Relaxed structures: Fm-3m Pd(110) on P4/mmm TaRu(101)

4 cells of Pd(110) on 3 of TaRu(101), with [1-10] along [1-1-1]; the film is strained by +1.0% and −4.4% in the plane and +2.7% along its normal. The learned potential PET-MAD placed the film on the substrate, for up to three pairs of terminations. DFT then relaxed up to 6 Å on each side of the interface, with the rest of the substrate held and the rest of the film rigid, and the same atoms of each slab alone.

The interface (Pd36Ru18Ta18), relaxed in r2SCAN+rVV10:
72
Lattice="3.0418 4.5458 0 -6.0837 4.5458 0 0 0 38.4" pbc="T T F"
Ta -3.041 3.039 6.926
Ta 0.001 3.039 6.926
Ta -3.041 7.585 6.926
Ru -4.56 5.316 7.138
Ru -1.518 5.316 7.138
Ru 1.524 5.316 7.138
Ta 0 0.764 9.177
Ru -1.523 3.041 9.191
Ru 1.519 3.041 9.191
Ta -3.042 5.31 9.177
Ta 0 5.31 9.177
Ru -1.523 7.587 9.191
Ta -3.042 2.985 11.457
Ta 0 2.985 11.457
Ru -4.563 5.258 11.457
Ru -1.521 5.258 11.457
Ru 1.521 5.258 11.457
Ta -3.042 7.531 11.457
Ta 0 0.656 13.699
Ru -1.515 2.922 13.738
Ru 1.522 2.921 13.738
Ta -3.057 5.205 13.694
Ta 0.013 5.2 13.693
Ru -1.526 7.467 13.742
Ru -1.522 5.197 15.899
Ta -3.042 2.925 15.958
Ta 0.01 2.916 15.989
Ru -4.572 5.189 15.993
Ru 1.527 5.201 15.987
Ta -3.053 7.477 15.991
Ru 1.52 2.937 18.007
Ru -1.497 3.06 17.968
Ru -1.547 7.349 17.972
Ta -3.046 5.112 18.3
Ta 0.004 5.296 18.295
Ta -0.004 0.66 18.534
Pd -1.565 1.721 20.271
Pd 0.011 3.913 20.302
Pd -4.536 4.16 20.273
Pd -3.075 6.516 20.297
Pd -2.277 4.094 21.641
Pd -0.783 6.347 21.64
Pd 0.763 1.783 21.735
Pd 2.262 4.108 21.735
Pd -1.55 1.839 23.09
Pd -4.548 4.064 23.091
Pd -0.019 4.098 23.124
Pd -3.039 6.351 23.124
Pd 0.748 1.817 24.52
Pd -2.285 4.087 24.518
Pd 2.28 4.093 24.519
Pd -0.771 6.368 24.517
Pd -1.528 1.819 25.931
Pd -4.569 4.093 25.931
Pd -0.007 4.093 25.931
Pd -3.049 6.365 25.931
Pd 0.754 1.819 27.318
Pd -2.288 4.092 27.318
Pd 2.275 4.092 27.318
Pd -0.767 6.365 27.318
Pd -1.527 1.822 28.733
Pd -4.568 4.095 28.733
Pd -0.006 4.095 28.733
Pd -3.047 6.367 28.733
Pd 0.755 1.819 30.169
Pd -2.286 4.091 30.169
Pd 2.276 4.091 30.169
Pd -0.765 6.364 30.169
Pd -1.525 1.816 31.502
Pd -4.567 4.089 31.502
Pd -0.004 4.089 31.502
Pd -3.046 6.362 31.502

The strained slab of Fm-3m Pd(110) alone (Pd36), relaxed in r2SCAN+rVV10:
36
Lattice="3.0418 4.5458 0 -6.0837 4.5458 0 0 0 25.6" pbc="T T F"
Pd -1.533 1.837 7.226
Pd -4.575 4.11 7.226
Pd -0.012 4.11 7.226
Pd -3.054 6.383 7.226
Pd 0.747 1.838 8.559
Pd -2.295 4.111 8.559
Pd 2.268 4.111 8.559
Pd -0.774 6.384 8.559
Pd -1.535 1.839 9.995
Pd -4.577 4.112 9.995
Pd -0.014 4.112 9.995
Pd -3.056 6.385 9.995
Pd 0.746 1.838 11.407
Pd -2.296 4.111 11.407
Pd 2.267 4.111 11.407
Pd -0.775 6.384 11.407
Pd -1.535 1.839 12.804
Pd -4.577 4.112 12.804
Pd -0.014 4.112 12.804
Pd -3.056 6.385 12.804
Pd 0.746 1.838 14.191
Pd -2.295 4.111 14.191
Pd 2.267 4.111 14.191
Pd -0.774 6.384 14.191
Pd -1.534 1.841 15.606
Pd -4.576 4.114 15.606
Pd -0.013 4.114 15.606
Pd -3.055 6.387 15.606
Pd 0.748 1.838 17.042
Pd -2.294 4.111 17.042
Pd 2.269 4.111 17.042
Pd -0.773 6.384 17.042
Pd -1.533 1.835 18.374
Pd -4.575 4.108 18.374
Pd -0.012 4.108 18.374
Pd -3.054 6.381 18.374
